Relaxed structures from a DFT study of these cases:
- bis(cyclopentadienyl)dimethylhafnium adsorbed on bare Cu(111)
- the reaction HfCp2Me2 → HfC11H13* + CH3* (HfCp2Me2 = bis(cyclopentadienyl)dimethylhafnium) on bare Cu(111)
- the reaction HfCp2Me2 → Hf(C5H5)2Me* + Me* (HfCp2Me2 = bis(cyclopentadienyl)dimethylhafnium) on bare Cu(111)
- the reaction HfCp2Me2 → Hf(C5H5)Me2* + C5H5* (HfCp2Me2 = bis(cyclopentadienyl)dimethylhafnium) on bare Cu(111)
- the reaction HfCp2Me2 → C12H15Hf* + H* (by C-H scission; HfCp2Me2 = bis(cyclopentadienyl)dimethylhafnium) on bare Cu(111)

They can include metastable forms and reference structures, such as a clean host or a free molecule. Learned potentials proposed many of the starting structures, and made any amorphous part.

A slab (C12Cu64H16Hf), relaxed in r2SCAN+rVV10 with the first 32 atoms held:
93
Lattice="10.07 0 0 -5.035 8.7209 0 0 0 27.5" pbc="T T F"
Cu 0 1.454 6
Cu 2.518 1.454 6
Cu 5.035 1.454 6
Cu 7.552 1.454 6
Cu -1.259 3.634 6
Cu 1.259 3.634 6
Cu 3.776 3.634 6
Cu 6.294 3.634 6
Cu -2.518 5.814 6
Cu 0 5.814 6
Cu 2.518 5.814 6
Cu 5.035 5.814 6
Cu -3.776 7.994 6
Cu -1.259 7.994 6
Cu 1.259 7.994 6
Cu 3.776 7.994 6
Cu 1.259 0.727 8.056
Cu 3.776 0.727 8.056
Cu 6.294 0.727 8.056
Cu 8.811 0.727 8.056
Cu 0 2.907 8.056
Cu 2.518 2.907 8.056
Cu 5.035 2.907 8.056
Cu 7.552 2.907 8.056
Cu -1.259 5.087 8.056
Cu 1.259 5.087 8.056
Cu 3.776 5.087 8.056
Cu 6.294 5.087 8.056
Cu -2.518 7.267 8.056
Cu 0 7.267 8.056
Cu 2.518 7.267 8.056
Cu 5.035 7.267 8.056
Cu 2.508 0.004 10.093
Cu 5.027 0.006 10.097
Cu 7.547 0.003 10.093
Cu 10.062 0.002 10.094
Cu 1.251 2.186 10.1
Cu 3.769 2.184 10.098
Cu 6.285 2.184 10.098
Cu 8.803 2.185 10.1
Cu -0.008 4.367 10.125
Cu 2.509 4.363 10.1
Cu 5.027 4.367 10.094
Cu 7.544 4.364 10.101
Cu -1.264 6.545 10.105
Cu 1.249 6.545 10.103
Cu 3.77 6.546 10.095
Cu 6.284 6.546 10.095
Cu -0.01 1.448 12.121
Cu 2.513 1.454 12.132
Cu 5.025 1.46 12.142
Cu 7.536 1.453 12.13
Cu -1.286 3.629 12.142
Cu 1.263 3.63 12.142
Cu 3.774 3.637 12.132
Cu 6.273 3.637 12.131
Cu -2.538 5.825 12.121
Cu 2.519 5.825 12.12
Cu 5.025 5.819 12.138
Cu -3.786 8 12.138
Cu -1.272 8.012 12.129
Cu 1.253 8.011 12.128
Cu 3.767 8 12.138
Cu -0.008 5.838 12.156
C 1.147 4.566 14.946
C -1.099 5.034 14.91
H -2.035 5.574 14.915
C 0.194 5.614 14.907
H 0.414 6.671 14.938
H 0.889 2.353 15.012
H 8.322 2.901 14.971
C 0.445 3.337 14.986
C -0.949 3.627 14.956
H 2.219 4.686 14.979
H -0.963 7.12 17.124
H 0.134 1.298 17.223
Hf -0.087 4.45 17.168
H 2.122 6.181 17.209
H 7.706 2.281 17.375
H -2.371 6.149 17.534
H 2.749 4.577 17.573
C -1.294 6.254 17.706
C 1.911 5.258 17.762
C -0.204 2.069 17.899
C 8.547 2.588 17.978
H 1.931 5.496 18.831
H -1.165 6.494 18.767
C 0.579 2.724 18.874
C -1.548 3.557 19.007
H 1.632 2.569 19.054
H 7.668 4.144 19.305
C -0.249 3.646 19.552
H 0.066 4.325 20.33

A slab (C12Cu64H16Hf), relaxed in r2SCAN+rVV10 with the first 32 atoms held:
93
Lattice="10.07 0 0 -5.035 8.7209 0 0 0 27.5" pbc="T T F"
Cu 0 1.454 6
Cu 2.518 1.454 6
Cu 5.035 1.454 6
Cu 7.552 1.454 6
Cu -1.259 3.634 6
Cu 1.259 3.634 6
Cu 3.776 3.634 6
Cu 6.294 3.634 6
Cu -2.518 5.814 6
Cu 0 5.814 6
Cu 2.518 5.814 6
Cu 5.035 5.814 6
Cu -3.776 7.994 6
Cu -1.259 7.994 6
Cu 1.259 7.994 6
Cu 3.776 7.994 6
Cu 1.259 0.727 8.056
Cu 3.776 0.727 8.056
Cu 6.294 0.727 8.056
Cu 8.811 0.727 8.056
Cu 0 2.907 8.056
Cu 2.518 2.907 8.056
Cu 5.035 2.907 8.056
Cu 7.552 2.907 8.056
Cu -1.259 5.087 8.056
Cu 1.259 5.087 8.056
Cu 3.776 5.087 8.056
Cu 6.294 5.087 8.056
Cu -2.518 7.267 8.056
Cu 0 7.267 8.056
Cu 2.518 7.267 8.056
Cu 5.035 7.267 8.056
Cu 2.508 0.001 10.093
Cu 5.027 0.005 10.098
Cu 7.547 0.004 10.098
Cu 10.066 0.001 10.093
Cu 1.252 2.184 10.102
Cu 3.769 2.183 10.098
Cu 6.287 2.184 10.102
Cu 8.804 2.182 10.097
Cu -0.003 4.366 10.113
Cu 2.507 4.366 10.114
Cu 5.029 4.365 10.098
Cu 7.544 4.365 10.097
Cu -1.266 6.544 10.104
Cu 1.252 6.541 10.112
Cu 3.769 6.544 10.104
Cu 6.286 6.547 10.094
Cu -0.013 1.447 12.128
Cu 2.514 1.447 12.13
Cu 5.027 1.459 12.145
Cu 7.544 1.458 12.144
Cu -1.28 3.63 12.122
Cu 1.252 3.618 12.148
Cu 3.781 3.632 12.124
Cu 6.286 3.639 12.144
Cu -2.535 5.82 12.133
Cu -0.022 5.829 12.148
Cu 5.035 5.82 12.134
Cu -3.784 7.998 12.141
Cu -1.272 8.005 12.133
Cu 1.25 8.014 12.125
Cu 3.773 8.005 12.133
Cu 2.522 5.829 12.15
H 1.39 2.737 14.904
C 1.314 3.814 14.915
H -0.893 4.169 14.888
C 0.109 4.572 14.909
C 2.4 4.727 14.945
C 0.456 5.944 14.946
H 3.447 4.464 14.98
C 1.872 6.037 14.973
H -0.234 6.773 14.992
H 2.443 6.95 15.051
H 0.048 1.953 16.939
Hf 1.159 4.906 17.162
H -1.814 3.861 17.282
H 3.857 5.667 17.327
H 1.348 7.711 17.294
H 3.823 3.92 17.547
C 0.062 2.724 17.694
H -0.324 7.309 17.666
C 3.301 4.85 17.801
C 0.714 6.994 17.826
C -0.919 3.733 17.872
C 1.055 2.903 18.682
H 1.95 2.311 18.799
H 3.387 4.974 18.886
H 0.915 7.103 18.898
C -0.534 4.522 18.98
H -1.068 5.376 19.364
C 0.688 4.017 19.472
H 1.26 4.426 20.29

A slab (C12Cu64H16Hf), relaxed in r2SCAN+rVV10 with the first 32 atoms held:
93
Lattice="10.07 0 0 -5.035 8.7209 0 0 0 27.5" pbc="T T F"
Cu 0 1.454 6
Cu 2.518 1.454 6
Cu 5.035 1.454 6
Cu 7.552 1.454 6
Cu -1.259 3.634 6
Cu 1.259 3.634 6
Cu 3.776 3.634 6
Cu 6.294 3.634 6
Cu -2.518 5.814 6
Cu 0 5.814 6
Cu 2.518 5.814 6
Cu 5.035 5.814 6
Cu -3.776 7.994 6
Cu -1.259 7.994 6
Cu 1.259 7.994 6
Cu 3.776 7.994 6
Cu 1.259 0.727 8.056
Cu 3.776 0.727 8.056
Cu 6.294 0.727 8.056
Cu 8.811 0.727 8.056
Cu 0 2.907 8.056
Cu 2.518 2.907 8.056
Cu 5.035 2.907 8.056
Cu 7.552 2.907 8.056
Cu -1.259 5.087 8.056
Cu 1.259 5.087 8.056
Cu 3.776 5.087 8.056
Cu 6.294 5.087 8.056
Cu -2.518 7.267 8.056
Cu 0 7.267 8.056
Cu 2.518 7.267 8.056
Cu 5.035 7.267 8.056
Cu 2.507 0.003 10.097
Cu 5.024 0.006 10.097
Cu 7.548 0.007 10.094
Cu 10.063 0.005 10.098
Cu 1.25 2.18 10.093
Cu 3.767 2.185 10.101
Cu 6.286 2.185 10.102
Cu 8.804 2.184 10.098
Cu -0.011 4.376 10.118
Cu 2.511 4.365 10.094
Cu 5.028 4.366 10.1
Cu 7.543 4.366 10.102
Cu -1.259 6.54 10.124
Cu 1.24 6.539 10.116
Cu 3.771 6.548 10.093
Cu 6.285 6.547 10.099
Cu -0.01 1.457 12.138
Cu 2.507 1.458 12.141
Cu 5.023 1.464 12.141
Cu 7.543 1.46 12.143
Cu -1.279 3.626 12.129
Cu 1.26 3.624 12.108
Cu 3.77 3.639 12.138
Cu 6.279 3.638 12.144
Cu -2.547 5.818 12.134
Cu 2.528 5.818 12.116
Cu 5.024 5.82 12.145
Cu -3.789 8.001 12.141
Cu -1.276 8.017 12.129
Cu 1.254 8.018 12.111
Cu 3.769 8.001 12.131
Cu -0.017 5.819 12.222
H 0.771 5.815 14.052
H 1.718 3.42 14.622
H -0.626 4.849 14.698
H -0.702 6.655 14.704
C -0.058 5.776 14.798
H 1.094 8.387 14.762
H 3.49 7.195 14.932
C 1.879 3.594 15.679
H 3.917 4.483 15.708
C 1.604 8.122 15.679
C 2.869 7.49 15.768
C 3.039 4.162 16.249
H -0.028 2.905 16.591
C 0.964 3.314 16.716
Hf 1.241 5.831 16.662
C 1.128 8.339 16.988
C 3.18 7.34 17.141
H 5.216 0.061 17.252
H 4.084 6.904 17.537
C 2.841 4.221 17.655
C 1.562 3.689 17.939
H -1.086 6.778 17.911
C 2.101 7.853 17.894
H -1.039 5.023 18.132
C -0.431 5.932 18.149
H 3.55 4.587 18.382
H 1.11 3.612 18.915
H 2.024 7.863 18.971
H -0.1 6.077 19.184

A slab (C12Cu64H16Hf), relaxed in r2SCAN+rVV10 with the first 32 atoms held:
93
Lattice="10.07 0 0 -5.035 8.7209 0 0 0 27.5" pbc="T T F"
Cu 0 1.454 6
Cu 2.518 1.454 6
Cu 5.035 1.454 6
Cu 7.552 1.454 6
Cu -1.259 3.634 6
Cu 1.259 3.634 6
Cu 3.776 3.634 6
Cu 6.294 3.634 6
Cu -2.518 5.814 6
Cu 0 5.814 6
Cu 2.518 5.814 6
Cu 5.035 5.814 6
Cu -3.776 7.994 6
Cu -1.259 7.994 6
Cu 1.259 7.994 6
Cu 3.776 7.994 6
Cu 1.259 0.727 8.056
Cu 3.776 0.727 8.056
Cu 6.294 0.727 8.056
Cu 8.811 0.727 8.056
Cu 0 2.907 8.056
Cu 2.518 2.907 8.056
Cu 5.035 2.907 8.056
Cu 7.552 2.907 8.056
Cu -1.259 5.087 8.056
Cu 1.259 5.087 8.056
Cu 3.776 5.087 8.056
Cu 6.294 5.087 8.056
Cu -2.518 7.267 8.056
Cu 0 7.267 8.056
Cu 2.518 7.267 8.056
Cu 5.035 7.267 8.056
Cu 2.509 0.004 10.102
Cu 5.03 0.003 10.095
Cu 7.545 0.003 10.097
Cu 10.059 0.005 10.098
Cu 1.25 2.186 10.101
Cu 3.768 2.185 10.101
Cu 6.286 2.185 10.107
Cu 8.803 2.182 10.095
Cu -0.005 4.366 10.093
Cu 2.507 4.367 10.098
Cu 5.029 4.361 10.105
Cu 7.539 4.368 10.121
Cu -1.268 6.545 10.106
Cu 1.253 6.546 10.097
Cu 3.764 6.547 10.094
Cu 6.29 6.545 10.106
Cu 5.016 1.447 12.129
Cu 7.553 1.447 12.127
Cu -0.009 1.459 12.146
Cu 2.503 1.462 12.143
Cu -1.251 3.632 12.115
Cu 1.249 3.639 12.147
Cu 3.75 3.639 12.13
Cu 0.006 5.816 12.128
Cu 2.508 5.82 12.146
Cu 5.009 5.826 12.116
Cu -3.794 8.014 12.129
Cu -1.262 8.012 12.13
Cu 1.252 7.997 12.138
Cu 3.766 7.998 12.144
Cu 6.274 3.629 12.158
Cu -2.52 5.831 12.158
H 5.629 3.815 14.278
H -1.813 5.614 14.295
H 7.188 2.914 14.381
H -3.377 6.506 14.38
C 6.29 3.22 14.939
C -2.486 6.202 14.95
H 5.739 2.311 15.198
H 4.369 6.168 15.246
H -1.943 7.113 15.219
H -0.567 3.264 15.273
C 4.679 5.862 16.237
C -0.891 3.561 16.262
H 3.876 3.797 16.376
H -0.094 5.627 16.427
Hf 6.927 4.71 16.489
C 4.428 4.606 16.828
C -0.65 4.813 16.866
H 8.045 1.782 16.967
H -4.265 7.635 16.971
C 5.442 6.633 17.145
C 8.405 2.783 17.153
C 5.048 4.589 18.1
C -1.289 4.821 18.128
C -1.91 3.557 18.31
C 5.668 5.851 18.299
H 5.03 3.771 18.803
H -1.283 5.634 18.838
H 7.601 3.244 19.178
H 6.214 6.157 19.179

A slab (C12Cu64H16Hf), relaxed in r2SCAN+rVV10 with the first 32 atoms held:
93
Lattice="10.07 0 0 -5.035 8.7209 0 0 0 27.5" pbc="T T F"
Cu 0 1.454 6
Cu 2.518 1.454 6
Cu 5.035 1.454 6
Cu 7.552 1.454 6
Cu -1.259 3.634 6
Cu 1.259 3.634 6
Cu 3.776 3.634 6
Cu 6.294 3.634 6
Cu -2.518 5.814 6
Cu 0 5.814 6
Cu 2.518 5.814 6
Cu 5.035 5.814 6
Cu -3.776 7.994 6
Cu -1.259 7.994 6
Cu 1.259 7.994 6
Cu 3.776 7.994 6
Cu 1.259 0.727 8.056
Cu 3.776 0.727 8.056
Cu 6.294 0.727 8.056
Cu 8.811 0.727 8.056
Cu 0 2.907 8.056
Cu 2.518 2.907 8.056
Cu 5.035 2.907 8.056
Cu 7.552 2.907 8.056
Cu -1.259 5.087 8.056
Cu 1.259 5.087 8.056
Cu 3.776 5.087 8.056
Cu 6.294 5.087 8.056
Cu -2.518 7.267 8.056
Cu 0 7.267 8.056
Cu 2.518 7.267 8.056
Cu 5.035 7.267 8.056
Cu 2.51 0.006 10.1
Cu 5.029 0.003 10.094
Cu 7.545 0.003 10.096
Cu 10.06 0.004 10.095
Cu 1.252 2.184 10.1
Cu 3.767 2.184 10.099
Cu 6.285 2.187 10.104
Cu 8.805 2.187 10.104
Cu -0.009 4.364 10.104
Cu 2.509 4.368 10.094
Cu 5.029 4.363 10.103
Cu 7.545 4.363 10.129
Cu -1.268 6.545 10.102
Cu 1.252 6.546 10.097
Cu 3.766 6.547 10.095
Cu 6.288 6.545 10.101
Cu 7.544 1.447 12.122
Cu -0.001 1.451 12.134
Cu 2.508 1.459 12.146
Cu 5.016 1.45 12.13
Cu 1.26 3.638 12.135
Cu 3.755 3.638 12.13
Cu -2.527 5.837 12.145
Cu 0 5.825 12.125
Cu 2.508 5.821 12.141
Cu 5.013 5.828 12.119
Cu -3.788 8.009 12.133
Cu -1.267 8.008 12.134
Cu 1.249 8 12.14
Cu 3.766 8 12.141
Cu -1.247 3.63 12.153
Cu 6.267 3.632 12.154
H 5.366 3.556 14.833
H 7.551 1.995 14.906
C 7.544 3.075 14.896
C 6.391 3.899 14.862
C 6.824 5.257 14.913
H 6.185 6.128 14.91
C -1.389 3.914 14.969
C -1.833 5.26 14.976
H -0.365 3.585 15.065
H -1.202 6.134 15.05
H 4.331 5.158 16.615
Hf 7.339 4.261 17.142
H 8.925 1.931 17.206
H -0.049 5.126 17.329
C 4.948 4.985 17.484
H 7.28 1.436 17.598
C 8.024 2.225 17.756
H -1.059 6.478 17.834
H 5.883 6.976 17.829
H 4.629 2.822 17.901
C -0.953 5.388 17.889
C 5.767 5.943 18.122
C 5.103 3.756 18.161
H 8.271 2.216 18.823
H -0.771 5.143 18.941
C 5.997 3.962 19.241
C 6.405 5.312 19.218
H 6.317 3.211 19.945
H -2.978 5.782 19.903

A slab (C12Cu64H16Hf), relaxed in r2SCAN+rVV10 with the first 32 atoms held:
93
Lattice="10.07 0 0 -5.035 8.7209 0 0 0 27.5" pbc="T T F"
Cu 0 1.454 6
Cu 2.518 1.454 6
Cu 5.035 1.454 6
Cu 7.552 1.454 6
Cu -1.259 3.634 6
Cu 1.259 3.634 6
Cu 3.776 3.634 6
Cu 6.294 3.634 6
Cu -2.518 5.814 6
Cu 0 5.814 6
Cu 2.518 5.814 6
Cu 5.035 5.814 6
Cu -3.776 7.994 6
Cu -1.259 7.994 6
Cu 1.259 7.994 6
Cu 3.776 7.994 6
Cu 1.259 0.727 8.056
Cu 3.776 0.727 8.056
Cu 6.294 0.727 8.056
Cu 8.811 0.727 8.056
Cu 0 2.907 8.056
Cu 2.518 2.907 8.056
Cu 5.035 2.907 8.056
Cu 7.552 2.907 8.056
Cu -1.259 5.087 8.056
Cu 1.259 5.087 8.056
Cu 3.776 5.087 8.056
Cu 6.294 5.087 8.056
Cu -2.518 7.267 8.056
Cu 0 7.267 8.056
Cu 2.518 7.267 8.056
Cu 5.035 7.267 8.056
Cu 5.02 0.001 10.099
Cu 1.248 2.179 10.089
Cu 3.779 2.17 10.112
Cu 6.274 2.17 10.101
Cu 8.808 2.18 10.09
Cu -2.525 4.374 10.087
Cu -0.008 4.366 10.08
Cu 2.511 4.365 10.079
Cu 5.029 4.38 10.098
Cu -1.262 6.563 10.112
Cu 1.252 6.561 10.112
Cu 3.773 6.551 10.107
Cu 6.284 6.553 10.104
Cu -2.525 8.705 10.131
Cu 2.508 8.714 10.129
Cu 5.036 8.717 10.106
Cu -0.014 1.448 12.136
Cu 2.477 1.463 12.099
Cu 7.571 1.483 12.109
Cu -1.269 3.645 12.119
Cu 1.25 3.648 12.107
Cu 3.764 3.64 12.105
Cu 6.289 3.634 12.092
Cu -2.521 5.835 12.116
Cu -0.006 5.784 12.113
Cu 2.509 5.814 12.12
Cu 5.027 5.838 12.147
Cu 5.03 1.443 12.193
Cu -1.27 8.004 12.219
Cu 1.228 8.004 12.185
Cu 3.785 7.999 12.176
Cu -3.8 7.998 12.28
C 5.08 0.009 13.88
H 5.431 4.853 14.18
H 5.075 1.026 14.305
H 2.625 1.791 14.271
H -0.833 8.213 14.296
H 0.927 8.232 14.307
H 0.014 2.37 14.524
H 3.054 7.286 14.65
H -2.124 5.652 14.7
H 8.185 0.332 14.785
C 5.753 5.417 15.048
C 1.982 1.494 15.092
Hf -4.317 7.983 15.128
C 0.617 1.823 15.238
C 3.505 8.11 15.218
C -2.986 5.819 15.333
C 4.935 5.795 16.126
C 2.389 0.767 16.23
H 3.873 5.623 16.202
H 3.105 8.048 16.239
H 3.385 0.4 16.419
C 0.183 1.328 16.487
C -2.988 6.442 16.595
H -0.812 1.422 16.891
C 1.274 0.682 17.104
C 5.747 6.446 17.08
H -2.126 6.844 17.102
H 5.412 6.835 18.029
H 1.272 0.225 18.08

A slab (C12Cu64H16Hf), relaxed in r2SCAN+rVV10 with the first 32 atoms held:
93
Lattice="10.07 0 0 -5.035 8.7209 0 0 0 27.5" pbc="T T F"
Cu 0 1.454 6
Cu 2.518 1.454 6
Cu 5.035 1.454 6
Cu 7.552 1.454 6
Cu -1.259 3.634 6
Cu 1.259 3.634 6
Cu 3.776 3.634 6
Cu 6.294 3.634 6
Cu -2.518 5.814 6
Cu 0 5.814 6
Cu 2.518 5.814 6
Cu 5.035 5.814 6
Cu -3.776 7.994 6
Cu -1.259 7.994 6
Cu 1.259 7.994 6
Cu 3.776 7.994 6
Cu 1.259 0.727 8.056
Cu 3.776 0.727 8.056
Cu 6.294 0.727 8.056
Cu 8.811 0.727 8.056
Cu 0 2.907 8.056
Cu 2.518 2.907 8.056
Cu 5.035 2.907 8.056
Cu 7.552 2.907 8.056
Cu -1.259 5.087 8.056
Cu 1.259 5.087 8.056
Cu 3.776 5.087 8.056
Cu 6.294 5.087 8.056
Cu -2.518 7.267 8.056
Cu 0 7.267 8.056
Cu 2.518 7.267 8.056
Cu 5.035 7.267 8.056
Cu 5.032 0.018 10.115
Cu 7.553 0.014 10.129
Cu 10.064 0.001 10.067
Cu 1.244 2.178 10.096
Cu 3.785 2.178 10.102
Cu 6.287 2.185 10.113
Cu 8.798 2.17 10.122
Cu -0.006 4.368 10.081
Cu 2.511 4.368 10.08
Cu 5.05 4.358 10.124
Cu 7.528 4.356 10.112
Cu -1.262 6.543 10.087
Cu 1.253 6.545 10.087
Cu 3.775 6.551 10.113
Cu 6.28 6.553 10.119
Cu -2.536 8.719 10.106
Cu 2.516 1.466 12.109
Cu 1.247 3.637 12.124
Cu -1.228 3.661 12.089
Cu 3.726 3.655 12.082
Cu -2.517 5.833 12.113
Cu -0.007 5.819 12.128
Cu 2.5 5.82 12.127
Cu 5.024 5.809 12.147
Cu -1.274 7.991 12.126
Cu 1.249 7.96 12.121
Cu 5.023 1.437 12.195
Cu 7.524 1.443 12.182
Cu 0.006 1.451 12.166
Cu -3.786 8.011 12.183
Cu 3.778 8.001 12.176
Cu 6.306 3.64 12.254
H -0.006 0.014 13.134
C 6.284 2.458 13.855
H 5.3 5.785 14.241
H 8.447 2.132 14.405
H 4.096 2.313 14.406
C 5.121 2.04 14.621
C 7.402 1.959 14.628
H -0.903 4.476 14.737
H 3.933 4.727 14.673
H -2.535 6.575 14.987
C 4.834 5.214 15.067
C -1.457 4.74 15.629
C 5.528 1.339 15.774
C 6.935 1.296 15.784
C -2.306 5.86 15.766
H 4.513 5.972 15.793
Hf 6.331 3.788 15.959
H 7.552 0.846 16.549
H 4.877 0.937 16.533
C -1.441 4.05 16.869
H -0.877 3.156 17.088
C -2.82 5.861 17.082
H 4.093 3.12 17.494
H -3.529 6.568 17.484
C 5.091 3.46 17.795
C -2.277 4.751 17.767
H 4.966 4.397 18.346
H 5.479 2.719 18.502
H -2.491 4.47 18.787

A slab (C12Cu64H16Hf), relaxed in r2SCAN+rVV10 with the first 32 atoms held:
93
Lattice="10.07 0 0 -5.035 8.7209 0 0 0 27.5" pbc="T T F"
Cu 0 1.454 6
Cu 2.518 1.454 6
Cu 5.035 1.454 6
Cu 7.553 1.454 6
Cu -1.259 3.634 6
Cu 1.259 3.634 6
Cu 3.776 3.634 6
Cu 6.294 3.634 6
Cu -2.517 5.814 6
Cu 0 5.814 6
Cu 2.517 5.814 6
Cu 5.035 5.814 6
Cu -3.776 7.994 6
Cu -1.259 7.994 6
Cu 1.259 7.994 6
Cu 3.776 7.994 6
Cu 1.259 0.727 8.055
Cu 3.776 0.727 8.055
Cu 6.294 0.727 8.055
Cu 8.811 0.727 8.055
Cu 0 2.907 8.055
Cu 2.517 2.907 8.055
Cu 5.035 2.907 8.055
Cu 7.552 2.907 8.055
Cu -1.259 5.087 8.055
Cu 1.259 5.087 8.055
Cu 3.776 5.087 8.055
Cu 6.294 5.087 8.055
Cu -2.518 7.267 8.055
Cu 0 7.267 8.055
Cu 2.518 7.267 8.055
Cu 5.035 7.267 8.055
Cu 5.02 0.023 10.142
Cu 7.538 0.003 10.081
Cu -1.268 2.196 10.089
Cu 1.251 2.186 10.081
Cu 3.773 2.184 10.099
Cu 6.286 2.192 10.105
Cu -0.012 4.374 10.09
Cu 2.538 4.351 10.119
Cu 5.031 4.357 10.103
Cu 7.518 4.37 10.143
Cu -3.77 6.539 10.098
Cu -1.273 6.539 10.106
Cu 1.242 6.541 10.093
Cu 3.772 6.542 10.089
Cu -5.034 8.717 10.098
Cu -2.516 8.715 10.099
Cu 2.478 1.444 12.095
Cu 7.571 1.44 12.1
Cu -0.009 1.464 12.11
Cu -1.277 3.649 12.115
Cu 1.252 3.635 12.102
Cu -0.015 5.828 12.14
Cu 2.51 5.818 12.118
Cu 5.033 5.839 12.091
Cu -3.772 7.99 12.138
Cu 1.26 7.994 12.126
Cu 3.758 7.998 12.108
Cu 5.031 1.471 12.191
Cu 3.772 3.626 12.206
Cu 6.281 3.645 12.227
Cu -1.277 7.981 12.174
Cu -2.518 5.83 12.281
C 4.994 2.862 13.891
H -1.023 3.277 14.248
H 5.027 1.845 14.309
H 4.097 3.334 14.322
H 5.858 3.396 14.315
H -4.638 8.276 14.252
H 4.675 5.713 14.521
H 0.794 5.238 14.555
H 3.553 0.155 14.695
H 0 7.906 14.802
C -0.964 3.975 15.076
Hf -2.243 6.202 15.133
C -4.391 7.622 15.08
C 5.273 6.273 15.228
C 0.009 4.982 15.255
C -0.988 8.068 15.25
C -1.817 3.975 16.199
C -3.674 7.994 16.232
H -0.828 8.434 16.272
H 1.794 0.242 16.42
H 7.43 3.296 16.364
C -0.217 5.584 16.512
C 5.746 5.81 16.47
H 5.582 4.827 16.882
H 0.364 6.383 16.942
C -1.337 4.96 17.1
C -3.618 6.876 17.091
H -1.738 5.168 18.078
H -3.166 6.861 18.069

A slab (C12Cu64H16Hf), relaxed in r2SCAN+rVV10 with the first 32 atoms held:
93
Lattice="10.07 0 0 -5.035 8.7209 0 0 0 27.5" pbc="T T F"
Cu 0 1.454 6
Cu 2.518 1.454 6
Cu 5.035 1.454 6
Cu 7.552 1.454 6
Cu -1.259 3.634 6
Cu 1.259 3.634 6
Cu 3.776 3.634 6
Cu 6.294 3.634 6
Cu -2.518 5.814 6
Cu 0 5.814 6
Cu 2.518 5.814 6
Cu 5.035 5.814 6
Cu -3.776 7.994 6
Cu -1.259 7.994 6
Cu 1.259 7.994 6
Cu 3.776 7.994 6
Cu 1.259 0.727 8.056
Cu 3.776 0.727 8.056
Cu 6.294 0.727 8.056
Cu 8.811 0.727 8.056
Cu 0 2.907 8.056
Cu 2.518 2.907 8.056
Cu 5.035 2.907 8.056
Cu 7.552 2.907 8.056
Cu -1.259 5.087 8.056
Cu 1.259 5.087 8.056
Cu 3.776 5.087 8.056
Cu 6.294 5.087 8.056
Cu -2.518 7.267 8.056
Cu 0 7.267 8.056
Cu 2.518 7.267 8.056
Cu 5.035 7.267 8.056
Cu 5.018 0.024 10.142
Cu 7.539 0.004 10.084
Cu 1.249 2.183 10.08
Cu 3.772 2.183 10.099
Cu 6.288 2.191 10.105
Cu 8.802 2.193 10.092
Cu -0.015 4.374 10.091
Cu 2.537 4.351 10.117
Cu 5.033 4.358 10.103
Cu 7.52 4.371 10.145
Cu -3.766 6.541 10.098
Cu -1.272 6.541 10.106
Cu 1.238 6.541 10.094
Cu 3.772 6.545 10.086
Cu -5.034 8.719 10.102
Cu -2.515 8.716 10.1
Cu 2.477 1.444 12.096
Cu 7.571 1.438 12.108
Cu -0.011 1.463 12.125
Cu -1.28 3.637 12.125
Cu 1.25 3.628 12.093
Cu -0.023 5.826 12.142
Cu 2.51 5.821 12.106
Cu 5.037 5.846 12.08
Cu -3.774 7.995 12.142
Cu 1.259 7.996 12.125
Cu 3.761 8.002 12.115
Cu 5.03 1.473 12.189
Cu 3.772 3.63 12.197
Cu 6.287 3.645 12.222
Cu -1.279 7.981 12.179
Cu -2.515 5.83 12.284
C 4.987 2.883 13.876
H 0.663 5.027 14.161
H 4.977 1.871 14.305
H 4.11 3.395 14.305
H 5.873 3.385 14.293
H 4.718 5.848 14.276
H -4.601 8.414 14.532
H -0.302 8.314 14.646
H -1.265 3.234 14.714
H 3.145 0.37 14.8
C 0.02 5.032 15.034
Hf -2.217 6.292 15.127
C 5.288 6.267 15.097
C 5.659 7.621 15.245
C -1.237 8.318 15.221
C -0.981 4.072 15.338
C 0.103 5.941 16.104
C 5.731 5.558 16.233
H 0.773 6.782 16.165
H -0.981 8.625 16.243
H 5.572 4.507 16.421
C -3.764 7.759 16.492
C -1.508 4.389 16.603
H -3.365 8.676 16.896
H 7.794 3.84 17.123
C -0.853 5.56 17.071
C -3.723 6.491 17.107
H -1.02 6.052 18.016
H -3.318 6.27 18.081
